Relaxed structures: Fd-3m ZnGa2O4(100) on I-42d ZnSiAs2(101)

2 cells of ZnGa2O4(100) on 2 of ZnSiAs2(101), with [011] along [010]; the film is strained by +4.1% and −5.0% in the plane and +0.5% along its normal. The learned potential PET-MAD placed the film on the substrate, for up to three pairs of terminations. DFT then relaxed up to 6 Å on each side of the interface, with the rest of the substrate held and the rest of the film rigid, and the same atoms of each slab alone.

The interface (40 As, 36 Ga, 72 O, 20 Si and 38 Zn atoms), relaxed in r2SCAN+rVV10:
206
Lattice="5.5918 0 0 0 12.2522 0 0 0 60.48" pbc="T T F"
As 1.811 1.494 7.757
Zn 0.092 0.059 8.272
Zn 0.426 3.081 8.989
As 1.569 5.228 9.159
As 4.024 11.009 9.248
Si 2.779 0.737 9.771
As 1.378 8.838 10.205
Si 0.317 6.821 10.292
As 4.142 2.592 10.449
Si 2.823 4.456 11.017
Si 5.558 10.576 11.036
As 1.399 0.14 11.626
As 4.135 6.328 11.662
Zn 2.725 8.251 12.241
Zn 0.024 2.031 12.308
As 1.479 3.9 12.901
As 4.254 10.025 12.922
Zn 0 5.745 13.533
Zn 2.796 11.871 13.533
As 4.194 1.502 14.218
As 1.398 7.628 14.218
Si 2.796 3.32 14.777
Si 0 9.446 14.777
As 4.123 5.171 15.399
As 1.327 11.297 15.399
Si 0 0.895 16.021
Si 2.796 7.021 16.021
As 1.398 2.713 16.58
As 4.194 8.84 16.58
Zn 0 4.596 17.265
Zn 2.796 10.722 17.265
As 4.264 0.321 17.887
As 1.468 6.447 17.887
Zn 2.796 2.171 18.509
Zn 0 8.297 18.509
As 4.194 4.054 19.193
As 1.398 10.18 19.193
Si 2.796 5.872 19.752
Si 0 11.998 19.752
As 1.327 1.597 20.374
As 4.123 7.723 20.374
Si 0 3.447 20.996
Si 2.796 9.573 20.996
As 1.398 5.266 21.556
As 4.194 11.392 21.556
Zn 2.796 1.022 22.24
Zn 0 7.148 22.24
As 4.264 2.873 22.862
As 1.468 8.999 22.862
Zn 2.796 4.723 23.484
Zn 0 10.849 23.484
As 1.398 0.48 24.169
As 4.194 6.606 24.169
Si 0 2.298 24.728
Si 2.796 8.424 24.728
As 1.327 4.149 25.35
As 4.123 10.275 25.35
Si 0 5.999 25.972
Si 2.796 12.125 25.972
As 4.194 1.691 26.531
As 1.398 7.817 26.531
Zn 2.775 3.561 27.238
Zn 0.042 9.748 27.184
As 4.269 5.405 27.845
As 1.455 11.626 27.852
Zn 2.872 7.298 28.374
Zn 5.554 1.198 28.592
As 4.158 9.256 29.047
As 1.392 3.084 29.213
Si 2.792 11.098 29.725
Si 5.585 4.892 29.753
As 1.394 6.746 30.197
As 4.073 0.636 30.622
Si 0.066 8.623 30.735
Si 2.791 2.577 31.032
As 1.202 10.6 31.406
As 4.425 4.131 31.687
Zn 2.879 5.949 31.973
O 2.079 2.24 32.548
As 4.436 7.836 32.54
Zn 3.006 9.708 32.701
Ga 2.816 0.688 33.161
O 1.591 5.562 33.417
O 3.55 11.38 33.665
Ga 0.714 7.094 33.832
O 1.909 8.507 34.027
Zn 1.189 4.04 34.417
Zn 0.962 10.009 34.621
O 2.59 1.043 35.205
O 5.115 0.859 35.517
O 5.311 6.832 35.462
Ga 3.863 11.638 35.533
O 5.24 3.867 35.614
Ga 3.554 8.543 35.552
Ga 3.958 2.35 35.683
O 2.714 3.913 35.672
Ga 3.966 5.476 35.73
O 5.008 9.998 35.653
O 2.751 6.883 35.828
O 2.484 10.211 35.834
Zn 1.109 0.871 36.598
Zn 1.106 6.98 36.839
O 3.924 2.527 37.609
O 3.857 8.702 37.583
O 3.891 11.485 37.573
Ga 2.538 3.911 37.717
Ga 5.346 3.885 37.715
O 3.977 5.251 37.654
Ga 2.485 10.118 37.743
Ga 5.255 10.059 37.682
O 1.142 2.517 37.79
O 1.136 5.271 37.825
O 1.069 8.687 37.822
O 1.065 11.482 37.809
Zn 3.895 7.025 38.636
Zn 3.907 0.843 38.674
O 2.388 3.925 39.696
O 5.408 3.926 39.697
O 2.388 10.052 39.696
O 5.408 10.052 39.697
Ga 1.102 2.394 39.792
Ga 1.102 5.457 39.79
Ga 1.102 8.521 39.792
Ga 1.102 11.583 39.79
O 2.388 0.863 39.885
O 5.408 0.863 39.885
O 2.388 6.989 39.885
O 5.408 6.989 39.885
Zn 3.898 3.926 40.919
Zn 3.898 10.052 40.919
O 1.102 2.251 41.77
O 1.102 5.6 41.769
O 1.102 8.377 41.77
O 1.102 11.726 41.769
Ga 2.5 0.862 41.882
Ga 5.295 0.862 41.882
Ga 2.5 6.988 41.882
Ga 5.295 6.988 41.882
O 3.898 2.252 41.995
O 3.897 5.6 41.995
O 3.898 8.378 41.995
O 3.897 11.726 41.995
Zn 1.101 3.926 42.845
Zn 1.101 10.052 42.845
O 2.612 0.863 43.879
O 5.184 0.863 43.879
O 2.612 6.989 43.879
O 5.184 6.989 43.879
Ga 3.898 2.394 43.973
Ga 3.898 5.458 43.974
Ga 3.898 8.52 43.973
Ga 3.898 11.584 43.974
O 2.612 3.926 44.067
O 5.184 3.926 44.068
O 2.612 10.052 44.067
O 5.184 10.052 44.068
Zn 1.102 0.863 45.102
Zn 1.102 6.989 45.102
O 3.898 2.537 45.952
O 3.898 5.314 45.952
O 3.898 8.663 45.952
O 3.898 11.44 45.952
Ga 2.5 3.925 46.064
Ga 5.296 3.925 46.065
Ga 2.5 10.051 46.064
Ga 5.296 10.052 46.065
O 1.101 2.537 46.177
O 1.102 5.315 46.178
O 1.101 8.663 46.177
O 1.102 11.441 46.178
Zn 3.884 0.86 46.98
Zn 3.884 6.986 46.98
Ga 1.089 2.395 48.142
O 2.393 3.923 48.076
O 5.404 3.929 48.072
Ga 1.089 8.521 48.142
O 2.393 10.049 48.076
O 5.404 10.055 48.072
O 5.409 0.838 48.175
O 2.376 0.87 48.201
Ga 1.119 5.44 48.163
O 2.376 6.996 48.201
O 5.409 6.964 48.175
Ga 1.119 11.566 48.163
Zn 3.905 4.017 49.319
Zn 3.905 10.143 49.319
Ga 5.241 0.813 50.105
O 1.056 2.174 50.105
Ga 5.241 6.939 50.105
O 1.056 8.3 50.105
Ga 2.508 0.898 50.162
O 1.101 5.627 50.196
Ga 2.508 7.024 50.162
O 1.101 11.753 50.196
O 3.845 5.723 50.338
O 3.845 11.849 50.338
O 3.929 2.24 50.426
O 3.929 8.366 50.426
Zn 1.056 3.851 51.402
Zn 1.056 9.977 51.402
Ga 3.802 3.233 52.223
Ga 3.802 9.359 52.223
O 2.175 2.815 52.546
O 5.179 4.192 52.48
O 2.175 8.941 52.546
O 5.179 10.318 52.48

The strained slab of Fd-3m ZnGa2O4(100) alone (36 Ga, 72 O and 18 Zn atoms), relaxed in r2SCAN+rVV10:
126
Lattice="5.5918 0 0 0 12.2522 0 0 0 33.6" pbc="T T F"
O 1.154 2.371 7.158
O 1.032 5.486 7.224
O 1.014 8.708 7.197
Ga 1.09 7.096 7.801
O 2.531 11.608 7.804
Ga 1.734 0.948 7.884
Zn 1.156 3.935 8.193
Zn 1.274 10.129 8.314
O 2.667 7.058 9.341
O 5.115 0.893 9.35
O 5.227 7.065 9.388
Ga 3.776 11.657 9.395
O 5.164 10.162 9.503
O 2.581 1.151 9.607
O 2.701 4.028 9.576
O 5.219 3.999 9.604
Ga 3.942 5.564 9.566
Ga 3.962 8.542 9.611
Ga 3.991 2.456 9.65
O 2.643 9.955 9.728
Zn 0.961 0.967 10.717
Zn 1.173 7.094 10.69
O 3.928 5.421 11.508
O 3.987 8.73 11.545
O 3.905 11.529 11.453
O 3.947 2.648 11.571
Ga 2.527 4.016 11.591
Ga 5.33 4.043 11.62
Ga 2.55 10.122 11.636
Ga 5.328 10.178 11.552
O 1.118 2.653 11.733
O 1.141 5.417 11.719
O 1.128 8.755 11.735
O 1.122 11.531 11.717
Zn 3.911 0.915 12.565
Zn 3.927 7.075 12.598
O 2.411 4.027 13.604
O 5.431 4.027 13.605
O 2.411 10.153 13.604
O 5.431 10.153 13.605
Ga 1.125 2.496 13.7
Ga 1.125 5.559 13.698
Ga 1.125 8.622 13.7
Ga 1.125 11.685 13.698
O 2.411 0.965 13.793
O 5.43 0.965 13.793
O 2.411 7.091 13.793
O 5.43 7.091 13.793
Zn 3.92 4.028 14.827
Zn 3.92 10.154 14.827
O 1.125 2.353 15.678
O 1.124 5.702 15.677
O 1.125 8.479 15.678
O 1.124 11.828 15.677
Ga 2.523 0.964 15.79
Ga 5.318 0.964 15.79
Ga 2.523 7.09 15.79
Ga 5.318 7.09 15.79
O 3.92 2.353 15.903
O 3.92 5.702 15.903
O 3.92 8.479 15.903
O 3.92 11.828 15.903
Zn 1.124 4.028 16.753
Zn 1.124 10.154 16.753
O 2.635 0.964 17.787
O 5.207 0.964 17.787
O 2.635 7.09 17.787
O 5.207 7.09 17.787
Ga 3.921 2.496 17.881
Ga 3.921 5.559 17.882
Ga 3.921 8.622 17.881
Ga 3.921 11.685 17.882
O 2.635 4.028 17.975
O 5.207 4.028 17.976
O 2.635 10.154 17.975
O 5.207 10.154 17.976
Zn 1.124 0.965 19.01
Zn 1.124 7.091 19.01
O 3.92 2.639 19.86
O 3.921 5.416 19.86
O 3.92 8.765 19.86
O 3.921 11.542 19.86
Ga 2.522 4.027 19.972
Ga 5.319 4.027 19.973
Ga 2.522 10.153 19.972
Ga 5.319 10.153 19.973
O 1.124 2.639 20.085
O 1.125 5.416 20.086
O 1.124 8.765 20.085
O 1.125 11.543 20.086
Zn 3.906 0.962 20.888
Zn 3.906 7.088 20.888
Ga 1.112 2.496 22.05
O 2.415 4.024 21.984
O 5.427 4.03 21.98
Ga 1.112 8.623 22.05
O 2.415 10.15 21.984
O 5.427 10.156 21.98
O 5.431 0.94 22.083
O 2.399 0.972 22.109
Ga 1.141 5.542 22.07
O 2.399 7.098 22.109
O 5.431 7.066 22.083
Ga 1.141 11.668 22.07
Zn 3.928 4.119 23.227
Zn 3.928 10.245 23.227
Ga 5.264 0.915 24.013
O 1.079 2.276 24.013
Ga 5.264 7.041 24.013
O 1.079 8.402 24.013
Ga 2.531 1 24.07
O 1.123 5.728 24.104
Ga 2.531 7.126 24.07
O 1.123 11.854 24.104
O 3.868 5.825 24.246
O 3.868 11.951 24.246
O 3.951 2.342 24.334
O 3.951 8.468 24.334
Zn 1.079 3.953 25.309
Zn 1.079 10.079 25.309
Ga 3.825 3.335 26.131
Ga 3.825 9.461 26.131
O 5.202 4.293 26.388
O 5.202 10.42 26.388
O 2.198 2.917 26.453
O 2.198 9.043 26.453

The interface (40 As, 36 Ga, 72 O, 20 Si and 38 Zn atoms), relaxed in r2SCAN+rVV10:
206
Lattice="5.5918 0 0 0 12.2522 0 0 0 60.48" pbc="T T F"
As 1.811 1.494 7.675
Zn 0.092 0.059 8.191
Zn 0.426 3.081 8.908
As 1.569 5.228 9.078
As 4.024 11.009 9.166
Si 2.779 0.737 9.69
As 1.378 8.838 10.124
Si 0.317 6.821 10.211
As 4.142 2.592 10.368
Si 2.823 4.456 10.936
Si 5.558 10.576 10.954
As 1.399 0.14 11.544
As 4.135 6.328 11.581
Zn 0.024 2.031 12.227
Zn 2.725 8.251 12.16
As 1.479 3.9 12.82
As 4.254 10.025 12.841
Zn 0 5.745 13.452
Zn 2.796 11.871 13.452
As 4.194 1.502 14.136
As 1.398 7.628 14.136
Si 2.796 3.32 14.696
Si 0 9.446 14.696
As 4.123 5.171 15.318
As 1.327 11.297 15.318
Si 0 0.895 15.94
Si 2.796 7.021 15.94
As 1.398 2.713 16.499
As 4.194 8.84 16.499
Zn 0 4.596 17.183
Zn 2.796 10.722 17.183
As 4.264 0.321 17.805
As 1.468 6.447 17.805
Zn 2.796 2.171 18.427
Zn 0 8.297 18.427
As 4.194 4.054 19.112
As 1.398 10.18 19.112
Si 2.796 5.872 19.671
Si 0 11.998 19.671
As 1.327 1.597 20.293
As 4.123 7.723 20.293
Si 0 3.447 20.915
Si 2.796 9.573 20.915
As 1.398 5.266 21.474
As 4.194 11.392 21.474
Zn 2.796 1.022 22.159
Zn 0 7.148 22.159
As 4.264 2.873 22.781
As 1.468 8.999 22.781
Zn 2.796 4.723 23.403
Zn 0 10.849 23.403
As 1.398 0.48 24.087
As 4.194 6.606 24.087
Si 0 2.298 24.647
Si 2.796 8.424 24.647
As 1.327 4.149 25.269
As 4.123 10.275 25.269
Si 0 5.999 25.89
Si 2.796 12.125 25.89
As 4.194 1.691 26.45
As 1.398 7.817 26.45
Zn 2.804 3.572 27.118
Zn 0.003 9.707 27.129
As 1.461 11.56 27.742
As 4.27 5.422 27.756
Zn 5.537 1.103 28.443
Zn 2.811 7.274 28.366
As 1.336 3.045 29.048
As 4.178 9.161 29.023
Si 0.005 4.936 29.646
Si 2.779 10.991 29.612
As 1.385 6.73 30.261
Si 3.122 2.499 30.393
As 4.176 0.475 30.46
Si 0.02 8.601 30.814
As 1.18 10.618 31.311
As 4.392 4.105 31.5
Zn 2.781 5.814 32.094
As 4.314 7.786 32.642
Zn 2.673 9.715 32.889
O 4.385 1.957 33.435
O 4.116 10.985 33.579
O 1.654 5.384 33.668
Ga 0.59 6.902 33.772
O 1.627 8.448 33.987
Ga 4.468 0.37 34.154
Zn 4.708 3.325 34.612
Zn 4.787 9.505 34.622
O 0.514 0.52 35.515
Ga 1.959 5.193 35.579
O 3.11 0.533 35.667
O 0.584 6.682 35.697
Ga 1.849 2.041 35.816
O 0.606 3.55 35.783
O 3.143 3.57 35.781
O 3.16 6.661 35.784
Ga 2.014 8.171 35.797
O 3.177 9.783 35.924
O 0.553 9.885 35.935
Ga 1.858 11.287 35.887
Zn 4.678 6.679 36.905
Zn 4.684 0.548 36.997
O 1.86 2.212 37.73
O 1.865 4.975 37.693
Ga 0.478 3.65 37.833
Ga 3.258 3.646 37.834
O 1.861 8.37 37.765
O 1.87 11.169 37.802
Ga 0.469 9.736 37.871
Ga 3.266 9.741 37.883
O 4.663 2.245 37.95
O 4.669 4.987 37.963
O 4.668 8.367 37.985
O 4.661 11.156 38.003
Zn 1.874 6.655 38.783
Zn 1.873 0.574 38.855
Ga 4.667 2.092 39.946
O 0.361 3.623 39.851
O 3.381 3.623 39.85
Ga 4.667 5.154 39.944
Ga 4.667 8.218 39.946
O 0.361 9.749 39.851
O 3.381 9.749 39.85
Ga 4.667 11.28 39.944
O 0.362 0.56 40.039
O 3.381 0.56 40.039
O 0.362 6.686 40.039
O 3.381 6.686 40.039
Zn 1.872 3.623 41.073
Zn 1.872 9.749 41.073
O 4.667 1.948 41.924
O 4.668 5.298 41.923
O 4.667 8.074 41.924
O 4.668 11.424 41.923
Ga 0.474 0.559 42.036
Ga 3.269 0.559 42.036
Ga 0.474 6.685 42.036
Ga 3.269 6.686 42.036
O 1.872 1.949 42.149
O 1.872 5.297 42.149
O 1.872 8.075 42.149
O 1.872 11.423 42.149
Zn 4.668 3.623 42.999
Zn 4.668 9.749 42.999
O 0.585 0.56 44.033
O 3.157 0.56 44.033
O 0.585 6.686 44.033
O 3.157 6.686 44.033
Ga 1.871 2.091 44.127
Ga 1.871 5.155 44.128
Ga 1.871 8.217 44.127
Ga 1.871 11.281 44.128
O 0.586 3.623 44.222
O 3.158 3.623 44.221
O 0.586 9.749 44.222
O 3.158 9.749 44.221
Zn 4.668 0.56 45.256
Zn 4.668 6.686 45.256
O 1.872 2.234 46.106
O 1.871 5.011 46.106
O 1.872 8.361 46.106
O 1.871 11.137 46.106
Ga 0.473 3.622 46.219
Ga 3.27 3.622 46.218
Ga 0.473 9.749 46.219
Ga 3.27 9.748 46.218
O 4.668 2.234 46.331
O 4.668 5.012 46.332
O 4.668 8.36 46.331
O 4.668 11.138 46.332
Zn 1.955 0.559 47.153
Zn 1.955 6.685 47.153
O 0.349 3.638 48.233
O 3.385 3.625 48.218
O 0.349 9.764 48.233
O 3.385 9.751 48.218
O 0.368 0.538 48.276
Ga 4.633 2.076 48.309
Ga 4.633 5.16 48.301
O 0.368 6.664 48.276
Ga 4.633 8.202 48.309
Ga 4.633 11.286 48.301
O 3.414 0.547 48.426
O 3.414 6.673 48.426
Zn 1.893 3.752 49.437
Zn 1.893 9.878 49.437
Ga 0.644 0.55 50.134
Ga 0.644 6.676 50.134
O 4.782 1.897 50.279
O 4.782 8.023 50.279
O 1.889 1.997 50.446
O 4.774 5.301 50.378
O 1.889 8.123 50.446
O 4.774 11.427 50.378
O 1.941 5.4 50.508
O 1.941 11.526 50.508
Ga 3.371 0.54 50.691
Ga 3.371 6.667 50.691
Zn 5.201 3.614 51.266
Zn 5.201 9.74 51.266
Ga 1.933 2.205 52.396
Ga 1.933 8.331 52.396
O 3.256 1.076 52.511
O 3.256 7.202 52.511
O 0.604 3.229 52.79
O 0.604 9.355 52.79

The strained slab of Fd-3m ZnGa2O4(100) alone (36 Ga, 72 O and 18 Zn atoms), relaxed in r2SCAN+rVV10:
126
Lattice="5.5918 0 0 0 12.2522 0 0 0 33.6" pbc="T T F"
O 4.655 5.23 7.128
O 4.654 11.356 7.128
O 0.249 2.147 7.727
O 0.248 8.274 7.727
Ga 4.963 0.586 7.959
Ga 4.963 6.712 7.96
Zn 4.782 3.722 8.201
Zn 4.781 9.848 8.201
O 3.165 0.659 9.213
O 3.166 6.785 9.213
Ga 1.632 2.142 9.294
Ga 1.631 8.268 9.294
O 3.107 3.634 9.405
O 3.106 9.76 9.405
O 0.579 0.442 9.546
O 0.58 6.568 9.547
O 0.594 3.799 9.649
Ga 1.959 5.231 9.575
O 0.593 9.925 9.649
Ga 1.958 11.357 9.575
Zn 4.548 0.554 10.71
Zn 4.548 6.68 10.711
O 1.859 2.244 11.373
O 1.858 8.37 11.373
Ga 3.271 3.576 11.496
O 1.958 5.036 11.499
Ga 3.271 9.703 11.496
O 1.957 11.162 11.499
Ga 0.502 3.663 11.567
Ga 0.502 9.789 11.567
O 4.667 2.246 11.656
O 4.651 4.997 11.677
O 4.667 8.372 11.656
O 4.651 11.123 11.676
Zn 1.857 0.619 12.505
Zn 1.857 6.745 12.505
O 0.347 3.622 13.539
O 3.367 3.621 13.539
O 0.347 9.748 13.539
O 3.367 9.748 13.539
Ga 4.653 2.09 13.634
Ga 4.653 5.153 13.632
Ga 4.653 8.217 13.634
Ga 4.653 11.279 13.632
O 0.347 0.559 13.727
O 3.367 0.559 13.728
O 0.347 6.685 13.727
O 3.367 6.685 13.728
Zn 1.858 3.622 14.762
Zn 1.858 9.748 14.762
O 4.653 1.947 15.612
O 4.653 5.296 15.611
O 4.653 8.073 15.612
O 4.653 11.422 15.611
Ga 0.459 0.558 15.724
Ga 3.255 0.558 15.725
Ga 0.459 6.684 15.724
Ga 3.255 6.684 15.725
O 1.857 1.947 15.837
O 1.858 5.296 15.837
O 1.857 8.074 15.837
O 1.858 11.422 15.837
Zn 4.654 3.622 16.687
Zn 4.654 9.748 16.687
O 0.571 0.558 17.721
O 3.143 0.558 17.722
O 0.571 6.685 17.721
O 3.143 6.685 17.722
Ga 1.857 2.09 17.815
Ga 1.857 5.154 17.817
Ga 1.857 8.216 17.815
Ga 1.857 11.28 17.817
O 0.571 3.622 17.91
O 3.143 3.622 17.91
O 0.571 9.748 17.91
O 3.143 9.748 17.91
Zn 4.653 0.559 18.944
Zn 4.653 6.685 18.944
O 1.857 2.233 19.794
O 1.857 5.01 19.794
O 1.857 8.359 19.794
O 1.857 11.136 19.794
Ga 0.459 3.621 19.907
Ga 3.255 3.621 19.907
Ga 0.459 9.747 19.907
Ga 3.255 9.747 19.907
O 4.654 2.233 20.019
O 4.653 5.011 20.02
O 4.654 8.359 20.019
O 4.653 11.137 20.02
Zn 1.941 0.557 20.841
Zn 1.941 6.684 20.841
O 0.335 3.637 21.921
O 3.371 3.623 21.906
O 3.371 9.749 21.906
O 0.335 9.763 21.921
O 0.354 0.537 21.964
Ga 4.619 2.075 21.997
Ga 4.619 5.159 21.99
O 0.354 6.663 21.964
Ga 4.619 8.201 21.997
Ga 4.619 11.285 21.99
O 3.4 0.545 22.115
O 3.4 6.671 22.115
Zn 1.879 3.751 23.126
Zn 1.879 9.877 23.126
Ga 0.629 0.549 23.823
Ga 0.629 6.675 23.823
O 4.768 1.896 23.967
O 4.768 8.022 23.967
O 1.875 1.996 24.134
O 4.76 5.3 24.066
O 1.875 8.122 24.134
O 4.76 11.426 24.066
O 1.927 5.399 24.197
O 1.927 11.525 24.197
Ga 3.357 0.539 24.379
Ga 3.357 6.665 24.379
Zn 5.187 3.613 24.954
Zn 5.187 9.739 24.954
Ga 1.919 2.204 26.084
Ga 1.919 8.33 26.084
O 3.242 1.075 26.2
O 3.242 7.201 26.2
O 0.59 3.228 26.478
O 0.59 9.354 26.478
